Relaxed surfaces of W2Te3Se (P3m1)

Miller indices refer to the conventional cell with roughly a = 3.5 Å, c = 13.8 Å. A slab's termination, or an adsorbate's site, needn't be the most stable one. Unless it was free, the lattice is the bulk crystal's, which may come from another functional.

A (0001) slab (1 Se, 3 Te and 2 W atoms), relaxed in r2SCAN+rVV10 with the first 2 atoms held:
6
Lattice="3.4758 0 0 -1.7379 3.0102 0 0 0 25.161" pbc="T T F"
Se 0 2.007 10.797
Te 1.738 1.003 14.142
Te 0 2.007 7.373
W 1.738 1.003 9.204
W 0 2.007 15.967
Te 1.738 1.003 17.789

A (11-20) slab (7 Se, 21 Te and 14 W atoms), relaxed in r2SCAN+rVV10 with the first 18 atoms held:
42
Lattice="6.0203 0 0 0 13.9485 0 0 0 25.1675" pbc="T T F"
Te 1.003 1.662 10.846
W 5.017 3.488 10.846
Te 1.003 5.31 10.846
Te 5.017 8.838 10.846
W 1.003 10.673 10.846
Se 5.017 12.265 10.846
Te 4.014 1.662 12.584
W 2.007 3.488 12.584
Te 4.014 5.31 12.584
Te 2.007 8.838 12.584
W 4.014 10.673 12.584
Se 2.007 12.265 12.584
Te 1.003 1.662 14.322
W 5.017 3.488 14.322
Te 1.003 5.31 14.322
Te 5.017 8.838 14.322
W 1.003 10.673 14.322
Se 5.017 12.265 14.322
Te 0.972 1.12 6.693
Se 5.467 12.993 6.728
Te 1.515 4.719 6.927
Te 4.556 9.493 6.999
W 0.062 3.01 8.311
W 5.974 11.254 8.321
Te 4.416 5.2 8.781
Te 1.606 9.011 8.756
Te 3.975 1.476 9.061
W 2.301 3.573 9.245
Se 2.045 12.448 9.223
W 3.731 10.614 9.276
W 2.301 3.573 15.923
W 3.731 10.614 15.891
Se 2.045 12.448 15.945
Te 3.975 1.476 16.107
Te 4.416 5.2 16.387
Te 1.606 9.011 16.412
W 5.974 11.254 16.846
W 0.062 3.01 16.857
Te 1.515 4.719 18.241
Te 4.556 9.493 18.169
Se 5.467 12.993 18.44
Te 0.972 1.12 18.474

A (10-13) slab (10 Se, 30 Te and 20 W atoms), relaxed in r2SCAN+rVV10 with the first 22 atoms held:
60
Lattice="6.9517 0 0 1.7379 16.6165 0 0 0 27.3742" pbc="T T F"
Te 3.476 0.095 12.424
Te 6.952 0.095 12.424
W 1.738 6.233 12.811
W 5.214 6.233 12.811
Se 3.476 8.114 12.834
Se 6.952 8.114 12.834
Te 3.476 12.013 12.968
Te 6.952 12.013 12.968
W 1.738 14.091 13.118
W 5.214 14.091 13.118
Te 1.738 3.602 13.498
Te 5.214 3.602 13.498
Te 3.476 15.076 14.95
Te 6.952 15.076 14.95
W 3.476 4.597 15.338
W 6.952 4.597 15.338
Se 1.738 6.478 15.361
Se 5.214 6.478 15.361
Te 1.738 10.377 15.494
Te 5.214 10.377 15.494
W 3.476 12.455 15.644
W 6.952 12.455 15.644
Te 5.214 1.929 6.418
Se 3.477 11.165 6.887
Se 6.952 10.467 7.237
Te 3.476 15.568 7.7
Te 6.952 15.031 7.825
W 2.142 9.641 8.24
W 4.811 9.64 8.24
W 3.819 0.656 8.287
W 6.609 0.656 8.287
Te 1.746 7.064 8.306
Te 5.206 7.062 8.306
Te 1.738 1.888 9.614
Te 5.214 1.966 10.151
W 3.477 7.903 10.328
W 6.951 7.922 10.304
Te 1.761 13.757 10.418
Te 5.191 13.756 10.418
W 3.476 15.847 10.513
W 6.951 15.861 10.456
Se 1.745 9.814 10.6
Se 5.206 9.815 10.6
Te 3.474 5.268 10.935
Te 6.953 5.296 10.927
Te 6.952 1.904 16.054
Te 3.475 1.986 16.163
Te 1.727 13.492 17.549
Te 5.225 13.492 17.549
W 1.599 3.343 17.619
W 5.353 3.344 17.619
Se 3.476 5.059 17.861
Se 6.952 5.232 17.857
W 1.365 10.949 17.997
W 5.587 10.949 17.997
Te 3.476 8.99 18.462
Te 1.466 2.072 19.839
Te 5.486 2.074 19.838
Te 6.952 9.61 19.8
Te 3.476 11.218 19.962

A (10-12) slab (10 Se, 30 Te and 20 W atoms), relaxed in r2SCAN+rVV10 with the first 20 atoms held:
60
Lattice="6.9517 0 0 0 15.1922 0 0 0 28.5586" pbc="T T F"
Se 0 9.67 11.968
Se 3.476 9.67 11.968
W 1.738 7.812 12.259
W 5.214 7.812 12.259
Te 0 1.695 12.897
Te 3.476 1.695 12.897
Te 1.738 5.331 13.374
Te 5.214 5.331 13.374
W 0 14.418 14.018
W 3.476 14.418 14.018
Te 1.738 12.344 14.215
Te 5.214 12.344 14.215
Se 1.738 8.477 14.732
Se 5.214 8.477 14.732
W 0 6.619 15.023
W 3.476 6.619 15.023
Te 1.738 0.502 15.661
Te 5.214 0.502 15.661
Te 0 4.138 16.138
Te 3.476 4.138 16.138
Te 5.214 2.602 6.684
Te 5.213 7.946 7.746
Te 1.738 7.978 7.735
Te 1.738 15.03 8.423
Te 5.214 14.517 8.637
W 3.827 1.616 8.724
W 6.601 1.616 8.725
Se 1.737 10.897 9.311
Se 5.213 10.875 9.289
W 0.001 9.069 9.539
W 3.475 9.066 9.539
Te 1.738 3.026 9.848
Te 5.214 3.185 10.379
Te 0.002 6.564 10.55
Te 3.474 6.563 10.553
W 5.214 0.547 11.099
W 1.738 0.531 11.16
Te 0.023 13.641 11.403
Te 3.453 13.642 11.403
W 1.736 13.193 16.795
W 5.226 13.19 16.803
Te 0.018 11.041 16.859
Te 3.469 11.072 16.851
W 1.861 5.844 17.428
W 5.088 5.806 17.421
Se 6.95 7.571 17.387
Se 3.52 7.75 17.378
Te 0.02 14.428 18.535
Te 3.474 14.435 18.523
W 3.461 4.344 18.935
W 0.215 4.399 18.913
Te 5.274 2.353 19.1
W 0.341 11.942 19.265
W 3.137 11.952 19.265
Te 1.755 2.334 19.635
Se 5.292 5.812 19.941
Se 1.843 5.989 19.996
Te 5.208 10.063 19.963
Te 1.741 10.92 21.232
Te 5.216 12.443 21.183
